Relaxed structures: amorphous SiO2/HfO2 with an oxide layer of 75% Na and 25% Nb

Each slab has the added oxide between SiO2 below and HfO2 above. Learned potentials melted, quenched and relaxed it. DFT then relaxed only its middle, for up to 12 steps.

A slab (Hf24Na6Nb2O104Si24), relaxed in r2SCAN:
160
Lattice="10.5 0 0 0 10.5 0 0 0 28" pbc="T T F"
O 7.074 5.351 5.036
O 8.519 3.264 5.107
O 4.987 6.878 5.196
O 9.658 9.838 5.228
O 0.181 1.954 5.375
O 0.359 4.674 5.388
O 10.15 7.222 5.399
O 5.812 2.971 5.474
O 3.707 4.437 5.511
O 2.232 6.563 5.466
O 7.643 7.976 5.477
Si 7.146 3.866 5.705
Si 6.57 6.749 5.686
Si 9.993 3.36 5.799
Si 3.713 6.039 5.859
Si 9.18 8.419 5.903
Si 0.029 0.477 6.027
Si 0.732 6.16 5.967
O 3.584 1.677 6.119
Si 4.358 3.107 6.208
O 1.559 10.446 6.235
Si 2.772 0.63 7.078
O 7.267 3.893 7.329
O 6.54 6.491 7.275
O 9.819 3.483 7.41
O 9.779 0.637 7.472
O 3.912 6.239 7.463
O 9.44 8.628 7.522
O 0.684 6.24 7.597
O 3.672 9.899 7.679
O 4.418 3.445 7.778
O 2.139 1.494 8.306
Si 8.556 4.02 8.284
Si 5.299 6.483 8.287
Si 9.726 9.904 8.548
O 8.817 5.601 8.607
O 5.289 7.965 8.887
Si 10.294 6.253 8.979
Si 4.203 9.155 8.971
Si 4.35 3.932 9.313
O 5.339 5.263 9.389
O 0.605 10.134 9.398
O 8.401 9.99 9.468
O 8.372 3.187 9.638
Si 1.353 1.078 9.682
O 2.834 4.312 9.676
O 2.901 8.558 9.682
O 10.159 7.612 9.921
O 4.977 10.224 9.891
O 0.524 5.273 10.03
O 0.177 2.058 10.191
O 4.686 2.759 10.417
O 2.542 1.061 10.798
Si 9.245 2.502 10.839
Si 1.948 5.095 10.778
O 2.784 6.444 11.124
Si 8.232 10.168 11.073
Si 2.831 8.042 11.215
O 8.361 1.24 11.393
Si 5.248 9.87 11.448
Si 3.822 1.825 11.47
Si 10.41 8.111 11.516
O 6.823 9.551 11.632
O 1.445 8.636 11.779
O 9.458 9.407 11.764
O 4.19 8.69 11.938
O 9.362 3.514 12.047
O 1.657 4.3 12.106
Na 8.382 5.596 12.061
O 4.855 0.755 12.174
O 10.039 7.03 12.607
O 3.386 2.611 12.795
Si 2.042 3.387 13.402
Na 5.699 3.416 13.709
O 0.786 2.445 13.773
O 7.782 4.365 13.982
O 5.016 5.497 14.003
O 2.311 6.852 13.998
Nb 9.449 3.598 14.077
O 10.442 5.057 14.401
Na 3.141 9.097 14.424
O 2.615 4.182 14.654
Hf 0.257 7.126 14.712
Na 0.06 0.518 14.952
Nb 3.597 5.936 14.987
O 1.071 8.919 15.204
Na 7.056 6.204 15.256
O 8.966 7.852 15.416
O 9.021 2.353 15.467
O 4.416 7.601 15.709
O 0.891 6.635 16.576
Na 1.463 3.603 16.685
O 3.668 5.032 16.833
O 6.414 1.946 16.936
O 3.287 2.187 16.912
O 9.728 4.471 16.935
O 6.541 4.517 16.981
O 3.052 9.96 16.983
O 10.027 10.136 16.997
Hf 8.177 3.246 17.134
O 6.524 9.523 17.11
Hf 1.215 8.683 17.229
Hf 8.483 8.691 17.205
Hf 4.849 3.178 17.447
Hf 4.598 8.637 17.436
O 7.867 6.87 17.73
O 2.764 7.72 18.133
Hf 10.067 5.828 18.341
O 10.1 7.861 18.269
O 1.17 1.919 18.426
Hf 6.544 0.596 18.54
Hf 2.963 0.885 18.475
O 8.436 1.863 18.524
O 5.089 7.037 18.539
Hf 6.59 5.727 18.637
Hf 3.185 5.885 18.606
Hf 10.148 0.735 18.683
O 4.827 1.863 18.941
O 1.355 5.012 18.946
O 1.324 9.918 19.041
O 4.802 4.531 19.085
O 8.335 4.623 19.069
O 4.817 9.896 19.062
O 8.263 9.866 19.053
O 3.076 0.57 20.719
O 6.581 0.567 20.719
O 10.079 0.57 20.722
O 3.075 5.821 20.721
O 6.58 5.817 20.716
O 10.082 5.818 20.716
O 3.079 3.292 20.916
O 6.579 3.29 20.909
O 10.08 3.29 20.918
O 3.078 8.543 20.918
O 6.58 8.539 20.912
O 10.078 8.541 20.913
Hf 1.33 4.407 21.205
Hf 4.829 4.405 21.2
Hf 8.33 4.405 21.199
Hf 1.327 9.657 21.205
Hf 4.83 9.655 21.201
Hf 8.329 9.657 21.203
Hf 3.079 1.819 22.305
Hf 6.579 1.819 22.302
Hf 10.078 1.819 22.309
Hf 3.078 7.069 22.306
Hf 6.58 7.067 22.302
Hf 10.078 7.068 22.302
O 1.329 0.524 22.68
O 4.828 0.522 22.674
O 8.329 0.524 22.678
O 1.329 2.967 22.732
O 4.83 2.965 22.727
O 8.325 2.967 22.729
O 1.327 5.774 22.679
O 4.831 5.772 22.675
O 8.33 5.773 22.672
O 1.326 8.217 22.73
O 4.83 8.214 22.729
O 8.328 8.216 22.73

A slab (Hf24Na6Nb2O104Si24), relaxed in r2SCAN:
160
Lattice="10.5 0 0 0 10.5 0 0 0 28" pbc="T T F"
O 1.726 0.815 5.061
O 8.563 4.352 5.115
O 8.873 7.211 5.194
O 9.904 9.843 5.182
O 4.494 1.259 5.26
O 7.326 1.817 5.385
O 9.898 2.016 5.419
O 2.766 3.223 5.442
Si 0.227 0.651 5.723
O 5.592 3.574 5.666
O 6.58 5.995 5.723
Si 2.967 1.622 5.753
Si 8.563 2.838 5.8
Si 8.208 5.837 5.77
Si 5.797 2.002 5.928
O 1.761 5.754 5.947
Si 9.53 8.482 6.01
Si 2.728 4.519 6.396
Si 5.654 4.928 6.531
O 0.451 7.987 6.564
O 4.114 5.325 6.657
Si 1.43 6.865 7.098
O 8.553 8.902 7.223
O 0.432 0.506 7.339
O 2.876 1.287 7.347
O 8.64 5.703 7.341
O 8.455 3.114 7.414
O 5.712 1.647 7.499
O 2.737 7.598 7.728
O 2.188 3.916 7.811
O 6.353 4.644 7.978
Si 7.969 4.474 8.188
Si 1.719 0.686 8.322
O 0.811 6.047 8.35
O 6.681 10.021 8.641
Si 8.082 9.222 8.72
O 2.442 9.86 8.848
Si 6.048 1.029 9.016
Si 1.489 4.728 9.037
Si 2.271 8.32 9.183
O 7.941 7.765 9.539
O 1.64 1.722 9.552
O 9.233 9.972 9.607
O 8.195 4.554 9.718
O 4.762 1.013 9.914
O 7.232 1.839 9.938
O 0.327 4.091 9.994
O 2.791 5.061 9.954
O 0.819 8.32 9.986
O 3.317 7.669 10.245
Na 4.429 3.131 10.678
Si 9.417 4.417 10.744
Si 3.235 6.227 10.991
Si 8.388 7.213 10.985
Si 1.423 1.343 11.112
Nb 10.387 9.67 11.103
O 10.317 1.131 11.206
Na 4.173 9.884 11.236
O 9.44 5.966 11.272
O 1.811 10.288 11.434
Si 7.414 2.347 11.509
O 4.693 5.776 11.546
O 8.845 3.279 11.729
O 7.109 6.781 11.871
O 9.15 8.374 11.851
O 2.228 2.397 12.029
O 6.189 3.115 12.122
O 2.109 6.213 12.137
O 7.774 1.01 12.502
Si 5.615 6.784 12.475
O 4.84 8.19 12.53
O 10.255 10.204 13.287
Na 9.057 6.551 13.575
Si 2.254 2.673 13.656
Si 2.047 5.655 13.663
O 2.859 4.2 13.79
Nb 8.859 0.668 13.986
Na 5.465 4.059 13.997
O 0.503 5.393 14.043
O 5.634 6.408 14.052
O 0.765 2.562 14.232
O 3.374 1.681 14.305
O 2.817 6.751 14.544
O 5.147 10.06 14.492
Hf 4.396 8.093 14.581
Na 0.662 9.04 15.016
O 2.809 9.528 14.977
Si 3.856 0.322 15.067
O 8.734 2.257 15.13
O 8.322 9.879 15.19
Hf 10.159 3.961 15.293
O 8.655 5.346 15.33
O 1.068 4.298 16.608
O 4.369 7.992 16.61
O 3.903 0.534 16.686
Na 2.693 5.93 16.745
O 1.19 0.182 16.805
O 6.453 4.1 16.842
O 6.475 0.69 16.904
O 1.432 7.794 16.89
O 7.069 7.61 16.998
Hf 7.644 2.35 17.092
Hf 7.861 5.699 17.114
Hf 2.692 9.342 17.227
Hf 7.825 9.58 17.226
O 9.119 3.731 17.38
O 8.905 0.926 17.72
O 9.524 9.044 18.079
O 9.521 6.075 18.155
O 4.3 5.876 18.303
Hf 0.22 0.515 18.42
Hf 0.316 4.24 18.441
Hf 5.38 7.613 18.388
Hf 5.12 0.727 18.458
O 4.201 2.5 18.522
Hf 0.33 7.557 18.498
Hf 5.257 4.163 18.563
O 4.146 9.388 18.711
O 0.991 2.369 18.889
O 6.762 2.417 18.935
O 6.752 5.824 18.95
O 6.689 9.426 18.906
O 1.457 5.843 18.99
O 1.474 9.37 19.001
O 0.257 0.63 20.603
O 5.506 0.631 20.609
O 0.26 4.13 20.602
O 5.509 4.13 20.608
O 0.258 7.631 20.603
O 5.507 7.633 20.608
O 2.785 0.631 20.803
O 8.034 0.632 20.806
O 2.788 4.131 20.802
O 8.037 4.132 20.805
O 2.786 7.63 20.802
O 8.035 7.634 20.806
Hf 1.674 2.381 21.086
Hf 6.923 2.382 21.094
Hf 1.675 5.879 21.087
Hf 6.925 5.882 21.092
Hf 1.673 9.38 21.087
Hf 6.921 9.382 21.095
Hf 4.257 0.63 22.193
Hf 9.51 0.631 22.19
Hf 4.26 4.13 22.192
Hf 9.512 4.131 22.19
Hf 4.258 7.63 22.192
Hf 9.511 7.631 22.19
O 0.305 2.382 22.558
O 3.113 2.382 22.615
O 5.554 2.38 22.565
O 8.365 2.382 22.618
O 0.306 5.879 22.558
O 3.114 5.881 22.616
O 5.555 5.88 22.562
O 8.366 5.883 22.617
O 0.305 9.381 22.561
O 3.113 9.381 22.614
O 5.553 9.381 22.567
O 8.366 9.383 22.619

A slab (Hf24Na6Nb2O104Si24), relaxed in r2SCAN:
160
Lattice="10.5 0 0 0 10.5 0 0 0 28" pbc="T T F"
O 9.453 1.031 5.114
O 2.692 1.472 5.127
O 0.976 9.902 5.106
O 3.265 4.152 5.349
O 9.105 8.671 5.313
O 3.424 9.337 5.299
O 4.354 6.725 5.372
O 8.498 3.562 5.496
Si 9.963 10.041 5.626
O 0.69 3.065 5.745
Si 2.359 10.477 5.721
O 5.934 4.643 5.784
O 8.193 6.123 5.84
Si 9.647 2.476 5.909
Si 2.338 2.895 5.877
Si 4.397 5.188 5.987
Si 4.208 8.184 6.12
Si 7.524 4.675 6.224
Si 8.807 7.499 6.446
O 5.645 8.907 6.398
O 9.979 10.101 7.248
O 10.143 7.243 7.309
O 2.252 0.192 7.354
O 2.799 2.696 7.433
O 9.347 2.107 7.472
O 3.351 7.867 7.473
O 7.481 0.161 7.6
O 3.961 5.355 7.556
O 7.769 8.031 7.553
Si 6.704 9.219 7.583
O 7.533 4.379 7.811
Si 9.003 0.622 8.029
Si 2.952 1.328 8.298
Si 3.072 6.487 8.308
O 1.5 6.109 8.441
O 4.458 0.77 8.562
Si 10.495 6.634 8.754
O 5.956 9.153 9.014
O 9.649 5.276 9.064
Si 8.266 4.421 9.258
Na 0.886 3.393 9.492
O 9.262 0.529 9.609
O 2.308 1.654 9.696
Si 4.986 10.243 9.695
O 8.794 3.016 9.844
O 3.52 6.797 9.844
O 10.321 7.669 9.976
O 7.229 4.952 10.343
O 3.831 9.409 10.462
O 5.675 0.815 10.693
Si 9.126 1.704 10.734
Si 3.423 7.914 11.059
Na 1.811 0.122 11.231
Na 4.01 2.409 11.236
O 0.076 1.97 11.376
O 1.849 8.267 11.425
Si 0.321 7.713 11.56
O 7.978 1.328 11.768
Si 7.228 5.093 11.98
O 0.357 6.18 12.027
Si 6.559 0.578 12.055
O 6.665 6.518 12.249
O 4.229 7.482 12.34
O 6.617 9.533 12.298
O 9.966 8.671 12.534
O 6.169 3.982 12.602
O 8.719 4.793 12.551
O 2.421 1.927 12.69
Si 0.895 2.314 12.818
O 0.676 3.902 13.043
Si 10.189 5.184 13.145
O 5.738 1.481 13.157
Hf 6.069 7.962 13.448
Si 6.27 2.893 13.822
O 0.098 1.39 13.853
Na 3.739 5.638 13.886
Si 9.246 8.836 14.069
O 7.803 2.694 14.216
O 7.955 7.89 14.169
O 8.636 10.349 14.25
O 4.716 9.37 14.366
Na 3.619 1.211 14.568
O 10.231 5.834 14.592
O 2.341 7.139 14.83
Nb 9.095 1.558 15.058
O 5.339 3.207 15.097
O 5.358 6.814 15.082
O 10.397 8.58 15.198
Nb 3.333 8.628 15.39
O 2.252 10.106 15.542
O 10.072 3.059 15.676
Hf 0.562 6.771 16.156
Na 6.177 10.181 16.495
O 9.645 0.563 16.627
O 7.485 1.672 16.701
O 1.953 5.029 16.843
Hf 6.04 6.845 16.919
O 7.329 8.303 16.948
O 6.818 4.896 17.039
O 2.006 8.146 17.044
O 4.547 8.605 17.01
Hf 5.923 2.905 17.086
O 4.661 1.241 17.186
O 1.588 1.621 17.167
Hf 0.733 9.905 17.166
Hf 0.589 3.512 17.262
O 9.91 5.352 17.379
O 10.169 8.05 17.6
O 4.358 3.452 18.264
O 4.537 6.457 18.299
Hf 3.138 1.603 18.387
Hf 8.61 1.258 18.453
Hf 8.319 4.785 18.457
Hf 3.124 5.005 18.518
Hf 8.508 8.546 18.529
O 9.628 3.057 18.554
Hf 3.28 8.193 18.552
O 2.344 10.121 18.782
O 9.946 10.232 18.843
O 7.124 3.063 18.924
O 1.928 3.315 19.007
O 7.534 6.665 18.962
O 7.3 10.223 18.964
O 2.044 6.671 19.089
O 3.198 1.426 20.633
O 8.449 1.425 20.634
O 3.198 4.92 20.631
O 8.447 4.922 20.636
O 3.196 8.425 20.628
O 8.446 8.423 20.633
O 0.67 1.429 20.829
O 5.92 1.421 20.822
O 0.668 4.924 20.827
O 5.92 4.918 20.827
O 0.668 8.425 20.829
O 5.918 8.419 20.825
Hf 1.788 3.176 21.117
Hf 7.038 3.17 21.115
Hf 1.783 6.674 21.112
Hf 7.034 6.67 21.116
Hf 1.784 10.176 21.115
Hf 7.035 10.171 21.115
Hf 4.452 1.42 22.216
Hf 9.701 1.425 22.22
Hf 4.449 4.917 22.216
Hf 9.7 4.922 22.22
Hf 4.447 8.419 22.214
Hf 9.697 8.423 22.219
O 0.349 3.176 22.645
O 3.157 3.174 22.592
O 5.599 3.166 22.641
O 8.406 3.174 22.592
O 0.345 6.672 22.641
O 3.153 6.675 22.584
O 5.594 6.668 22.64
O 8.402 6.676 22.591
O 0.345 10.175 22.64
O 3.154 10.171 22.588
O 5.596 10.17 22.638
O 8.404 10.174 22.591

A slab (Hf24Na6Nb2O104Si24), relaxed in r2SCAN:
160
Lattice="10.5 0 0 0 10.5 0 0 0 29" pbc="T T F"
O 9.097 1.572 5.442
O 8.231 4.339 5.53
O 7.171 6.848 5.532
O 8.261 9.441 5.588
O 0.413 10.182 5.831
Si 9.341 0.075 6.093
Si 8.939 3.014 6.234
O 5.529 4.785 6.202
Si 7.1 5.345 6.212
Si 7.196 8.347 6.22
O 5.653 8.899 6.238
O 3.192 10.084 6.183
O 5.599 0.946 6.416
O 10.487 3.394 6.745
O 2.897 3.779 6.655
Si 4.717 10.113 6.803
Si 1.708 10.411 6.815
O 1.726 1.472 7.254
O 7.702 2.66 7.257
Si 1.526 3.075 7.319
Si 4.393 4.19 7.261
Si 6.295 1.896 7.554
O 9.164 0.213 7.711
O 7.702 8.119 7.749
O 7.541 5.536 7.772
O 5.116 2.912 7.957
O 1.435 9.415 8.071
O 4.487 10.1 8.412
O 4.138 5.215 8.494
O 6.744 0.899 8.746
Si 7.386 6.855 8.716
O 1.603 3.578 8.852
Si 8.28 0.438 9.031
O 5.848 6.997 9.215
O 3.557 7.722 9.189
Si 4.415 6.382 9.557
O 8.992 1.729 9.69
Si 4.133 9.17 9.661
Si 1.346 9.276 9.722
O 8.273 6.625 10.036
O 8.018 9.682 9.986
O 0.92 7.821 10.294
Si 1.273 3.344 10.4
O 2.797 9.747 10.385
O 0.258 10.2 10.498
O 5.373 9.198 10.73
O 1.523 1.805 10.777
O 10.221 3.744 10.784
Si 9.095 2.583 11.05
O 4.343 6.032 11.089
Si 6.945 9.466 11.181
O 2.342 4.063 11.358
O 7.623 3.067 11.514
Si 0.622 0.79 11.656
Si 8.314 6.78 11.678
O 4.345 2.178 11.912
Si 0.832 7.372 11.882
O 9.909 6.545 12.01
O 7.623 8.255 11.965
O 6.814 0.334 12.056
O 9.76 1.559 12.139
O 2.269 6.673 12.136
Nb 6.19 2.087 12.374
Si 3.249 3.279 12.532
O 7.347 5.793 12.565
Si 3.787 6.086 12.702
Na 4.068 9.199 12.698
O 1.431 0.301 12.929
O 4.285 4.472 12.964
O 0.65 8.47 13.054
O 5.069 7.037 13.277
Na 1.038 4.68 13.505
O 2.307 2.886 13.729
Si 6.536 6.499 13.892
Si 1.286 9.601 14.042
O 6.311 2.411 14.059
O 2.925 5.901 14.289
O 7.789 7.422 14.436
O 5.346 9.748 14.382
O 2.776 9.23 14.521
Na 4.575 4.135 15.19
O 6.197 5.634 15.223
O 0.159 6.086 15.209
O 0.365 9.991 15.287
Na 7.509 9.603 15.524
Na 1.332 2.065 15.802
Nb 4.293 9.784 15.82
Hf 8.853 6.473 15.914
Hf 2.052 6.152 15.994
Na 7.168 2.769 16.081
O 5.484 0.621 16.54
O 2.774 0.333 16.683
O 8.382 4.653 16.704
O 4.655 8.197 16.848
O 1.499 4.349 16.931
O 3.799 5.391 16.868
O 9.737 8.041 16.9
O 7.338 7.582 17.066
O 2.059 7.913 17.157
O 7.951 0.969 17.335
Hf 5.719 6.367 17.336
Hf 0.653 9.474 17.287
O 0.568 1.022 17.822
O 5.877 4.416 17.883
Hf 6.038 0.84 18.432
O 4.319 2.335 18.437
Hf 2.724 1.05 18.59
Hf 3.726 4.41 18.647
Hf 7.868 4.42 18.602
Hf 0.516 4.578 18.615
O 9.56 6 18.582
Hf 8.509 7.968 18.673
Hf 3.455 8.234 18.704
Hf 9.227 1.129 18.777
O 9.603 3.138 18.838
O 9.74 9.606 18.827
O 4.359 10.079 18.8
O 4.497 6.504 18.959
O 1.896 9.627 19.134
O 7.1 2.518 19.214
O 1.971 2.973 19.181
O 1.961 5.891 19.185
O 7.117 6.277 19.177
O 7.091 9.693 19.183
O 3.161 0.964 20.805
O 8.413 0.972 20.812
O 3.163 4.468 20.807
O 8.413 4.462 20.812
O 3.163 7.966 20.811
O 8.412 7.966 20.811
O 0.634 0.966 21.001
O 5.885 0.968 21.001
O 0.635 4.468 21.003
O 5.885 4.465 21.005
O 0.634 7.967 21.005
O 5.886 7.966 21.006
Hf 1.75 2.717 21.287
Hf 7.003 2.716 21.297
Hf 1.751 6.217 21.293
Hf 7 6.215 21.295
Hf 1.75 9.717 21.291
Hf 7 9.718 21.293
Hf 4.413 0.965 22.391
Hf 9.666 0.966 22.395
Hf 4.413 4.464 22.393
Hf 9.666 4.465 22.396
Hf 4.415 7.965 22.394
Hf 9.665 7.966 22.395
O 0.314 2.715 22.816
O 3.119 2.717 22.761
O 5.561 2.714 22.819
O 8.37 2.719 22.775
O 0.312 6.216 22.819
O 3.119 6.217 22.768
O 5.561 6.215 22.819
O 8.37 6.218 22.768
O 0.312 9.716 22.819
O 3.12 9.72 22.766
O 5.561 9.716 22.817
O 8.37 9.72 22.766

A slab (Hf24Na6Nb2O104Si24), relaxed in r2SCAN:
160
Lattice="10.5 0 0 0 10.5 0 0 0 29" pbc="T T F"
O 8.393 4.509 5.363
O 8.244 7.063 5.353
O 7.973 9.884 5.438
O 0.347 5.81 5.574
O 7.394 2.097 5.705
O 5.726 4.216 5.838
O 3.001 4.612 5.867
Si 9.213 5.822 5.889
O 9.852 1.128 6.041
Si 7.237 3.66 6.142
Si 8.248 0.815 6.214
Si 8.273 8.459 6.194
O 0.649 3.451 6.285
Si 1.443 4.853 6.377
O 4.195 2.248 6.474
Si 4.308 3.884 6.561
O 9.821 8.393 6.631
Si 0.405 1.994 6.921
O 1.873 1.411 7.172
O 1.326 9.439 7.441
O 9.158 5.789 7.516
Si 3.43 1.327 7.562
O 7.431 8.527 7.61
O 3.8 10.243 7.666
O 7.784 0.582 7.767
O 7.485 3.846 7.755
O 1.698 5.361 7.908
Si 0.031 8.687 8.034
O 4.382 4.26 8.165
O 3.086 7.684 8.229
O 10.147 2.132 8.317
Si 2.68 9.255 8.289
Si 8.338 4.94 8.612
Si 7.905 9.722 8.648
Na 5.527 6.922 8.711
Si 1.965 6.646 8.847
O 0.535 7.417 8.904
O 3.798 1.893 9.034
O 9.495 9.501 8.978
Si 4.156 3.369 9.505
O 7.418 5.854 9.543
O 9.355 4.154 9.614
Si 9.87 2.642 9.804
O 2.341 9.617 9.865
O 7.127 9.996 10.018
O 5.562 3.303 10.253
O 2.91 3.893 10.343
O 2.511 6.349 10.322
O 8.764 1.614 10.369
O 0.664 2.568 10.74
O 5.46 6.871 10.912
Si 7.859 0.519 11.089
Si 2.379 5.08 11.319
Nb 6.901 6.114 11.602
Si 2.36 9.799 11.551
Si 6.24 2.961 11.677
O 6.755 1.411 11.862
O 7.324 4.107 11.898
O 1.25 0.454 12.034
O 0.904 5.078 11.952
O 8.255 7.448 11.989
O 3.818 9.941 12.113
O 8.655 10.101 12.112
Si 1.026 2.049 12.248
O 1.671 8.414 12.215
O 3.444 4.985 12.559
Na 4.172 7.662 12.668
O 2.471 2.57 12.806
O 5.062 2.86 12.769
Si 8.557 8.711 12.959
O 10.427 2.808 13.219
Si 3.68 3.516 13.269
O 6.129 6.012 13.295
Na 5.321 0.328 13.502
Si 1.063 8.23 13.718
O 9.971 8.6 13.748
Nb 0.281 4.783 13.813
O 7.486 8.886 14.139
O 1.103 6.687 14.269
Na 8.124 2.663 14.515
O 3.756 6.764 14.73
O 1.88 9.195 14.744
O 3.992 3.642 14.841
O 9.268 5.168 14.781
O 1.482 4.181 14.959
Hf 5.367 5.616 15.135
O 7.362 0.748 15.6
O 6.865 4.28 15.563
Hf 8.299 9.279 15.965
O 6.556 6.836 16.094
Hf 2.531 6.746 16.237
O 1.905 1.597 16.291
O 10.005 10.254 16.273
Hf 2.696 3.394 16.447
Hf 8.024 5.536 16.507
Hf 1.46 10.107 16.477
O 4.051 5.178 16.866
O 1.085 8.092 17.006
Si 6.812 0.824 17.134
O 8.877 7.566 17.089
O 3.701 7.919 17.217
O 5.223 1.119 17.263
O 1.557 5.014 17.304
O 7.219 9.785 17.572
O 9.106 4.199 17.776
Na 9.878 1.396 18.03
O 7.668 1.878 18.047
O 6.66 5.026 18.21
O 2.675 10.288 18.244
O 3.275 3.077 18.355
Na 6.537 7.77 18.427
Hf 10.29 8.062 18.567
Hf 0.311 4.535 18.763
Hf 4.624 4.769 18.783
Hf 4.054 1.123 18.857
O 10.461 10.01 19.045
Hf 7.576 3.545 19.137
Hf 3.426 8.422 19.101
O 4.665 6.651 19.349
O 5.549 2.976 19.389
O 10.048 6.196 19.444
O 0.432 2.784 19.529
O 1.632 7.573 19.556
O 4.875 9.938 19.613
O 7.144 7.273 20.539
O 9.518 8.298 20.642
O 8.818 4.061 20.703
O 3.818 4.681 20.973
Hf 10.243 10.211 21.047
O 3.835 1.301 21.133
O 6.449 1.299 21.082
O 9.156 1.404 21.11
O 6.346 4.746 21.091
O 3.885 8.151 21.097
O 1.064 4.774 21.316
Hf 0.394 6.77 21.298
Hf 5.325 3.027 21.468
Hf 5.431 6.561 21.498
O 1.136 1.115 21.64
Hf 10.493 2.972 21.575
O 1.157 8.718 21.846
Hf 5.232 10.24 21.811
Hf 8.007 7.982 22.17
O 6.031 8.509 22.3
Hf 7.918 4.674 22.494
O 9.31 6.407 22.506
Hf 7.786 1.361 22.647
Hf 2.612 4.777 22.618
O 8.746 9.882 22.609
Hf 2.711 1.497 22.779
Hf 2.852 8.123 22.755
O 3.958 3.098 23.009
O 6.679 3.113 22.977
O 6.88 6.348 22.996
O 4.037 6.389 23.017
O 9.154 3.031 23.128
O 1.582 6.532 23.059
O 1.481 3.106 23.181
O 3.413 10.078 23.204
O 6.169 0.418 23.386

A slab (Hf24Na6Nb2O104Si24), relaxed in r2SCAN:
160
Lattice="10.5 0 0 0 10.5 0 0 0 29" pbc="T T F"
O 4.413 2.258 5.44
O 3.94 5.146 5.491
O 2.058 3.404 5.629
O 4.41 7.723 5.745
O 5.436 10.142 5.832
O 2.868 0.084 5.901
O 1.858 6.798 5.9
O 9.622 7.086 5.949
Si 3.628 3.621 5.974
O 0.536 1.276 6.138
O 7.02 7.79 6.106
Si 4.308 0.776 6.189
Si 3.434 6.524 6.226
O 0.703 9.109 6.319
Si 5.616 8.594 6.396
O 10.113 3.799 6.47
Si 0.883 2.815 6.558
O 7.891 5.193 6.579
Si 0.564 7.515 6.577
Si 1.424 10.497 6.638
Si 8.194 6.815 6.7
Si 8.693 3.921 7.243
O 8.135 2.381 7.291
O 3.928 3.719 7.563
O 4.317 1.161 7.781
O 3.536 6.479 7.836
O 5.439 8.671 8.012
O 1.507 2.741 8.075
O 0.491 7.145 8.173
O 1.609 0.13 8.26
O 6.822 0.281 8.309
O 8.406 7.182 8.28
Si 4.563 2.6 8.518
Si 7.302 1.797 8.575
O 6.127 2.892 8.616
O 8.848 4.271 8.804
Si 1.221 1.483 9.062
O 10.126 1.499 9.235
Si 9.74 7.282 9.219
Si 6.03 9.64 9.163
Si 3.687 6.042 9.349
O 5.221 5.897 9.789
O 4.055 2.646 10.018
O 9.871 8.688 10.044
O 7.813 1.799 10.109
O 4.731 9.983 10.115
O 7.077 8.933 10.155
Si 8.961 4.656 10.35
O 2.486 5.924 10.268
O 9.776 6.082 10.353
O 1.829 1.601 10.548
Si 9.342 1.815 10.612
O 7.478 4.906 10.888
O 9.629 3.359 11.114
Si 6.089 5.653 11.179
Si 3.171 2.167 11.288
O 9.649 0.54 11.548
Si 9.787 9.402 11.524
Si 4.444 9.906 11.747
O 6.46 7.086 11.828
Si 6.931 8.626 11.761
Na 1.489 6.937 12.006
O 3.834 0.898 12.102
O 2.95 3.461 12.203
O 5.294 4.717 12.188
O 3.623 8.627 12.298
O 8.424 8.878 12.325
O 5.948 9.752 12.38
O 0.383 8.893 12.542
Si 3.896 4.536 13.077
O 3.295 6.06 13.093
Si 3.779 7.586 13.713
Na 6.649 5.86 14.327
O 5.223 7.561 14.295
O 4.261 3.795 14.411
Hf 9.753 8.552 14.373
Na 4.905 1.682 14.737
O 8.241 7.401 14.734
O 2.598 8.018 14.696
O 0.235 7.048 15.154
O 8.554 4.586 15.37
O 9.787 9.774 15.796
O 6.764 1.939 15.944
O 2.662 5.126 16.025
O 6.031 4.734 16.196
Hf 9.116 6.344 16.293
Na 1.398 2.198 16.425
Hf 1.991 6.969 16.371
Nb 7.563 3.491 16.612
Nb 4.242 4.251 16.646
Na 5.629 8.207 16.566
O 4.196 2.42 16.983
O 8.431 7.862 17.411
O 4.425 10.22 17.361
O 9.159 2.797 17.465
O 0.409 5.975 17.517
O 3.559 7.543 17.495
O 1.105 8.414 17.679
O 0.961 0.394 17.825
Hf 5.884 0.984 17.777
O 7.86 0.285 17.884
O 8.256 5.287 17.901
Hf 9.599 9.622 17.911
O 4.327 5.011 18.286
Hf 2.699 9.686 18.312
O 6.704 2.906 18.364
O 1.305 3.251 18.391
Hf 10.107 4.316 18.591
O 6.072 7.937 18.859
Hf 7.758 6.961 19.301
Hf 4.381 6.82 19.366
Hf 0.905 1.648 19.464
Hf 8.111 1.773 19.456
Hf 0.937 7.205 19.501
O 9.645 8.306 19.495
O 9.688 0.453 19.748
O 2.608 0.611 19.809
O 6.197 0.859 19.761
Na 4.781 3.293 19.806
O 2.72 8.389 19.774
O 9.816 5.793 19.945
O 2.493 5.862 19.905
O 9.658 3.006 19.995
O 6.187 5.733 19.973
O 0.91 1.763 21.546
O 4.412 1.76 21.543
O 7.912 1.76 21.543
O 4.41 7.011 21.548
O 0.91 7.013 21.553
O 7.915 7.01 21.551
O 0.913 4.487 21.745
O 4.412 4.487 21.744
O 7.914 4.485 21.743
O 0.913 9.736 21.742
O 4.413 9.735 21.74
O 7.917 9.734 21.743
Hf 2.663 0.35 22.028
Hf 6.165 0.348 22.027
Hf 9.664 0.35 22.03
Hf 2.662 5.601 22.036
Hf 6.164 5.599 22.034
Hf 9.663 5.601 22.037
Hf 0.912 3.013 23.131
Hf 4.412 3.011 23.129
Hf 7.913 3.011 23.129
Hf 0.913 8.266 23.136
Hf 4.414 8.264 23.132
Hf 7.915 8.263 23.134
O 2.665 1.719 23.499
O 6.163 1.719 23.497
O 9.66 1.718 23.502
O 2.668 6.97 23.508
O 6.16 6.971 23.503
O 9.661 6.968 23.511
O 2.662 4.159 23.559
O 6.163 4.159 23.557
O 9.663 4.159 23.559
O 2.662 9.412 23.555
O 6.165 9.412 23.555
O 9.665 9.41 23.559
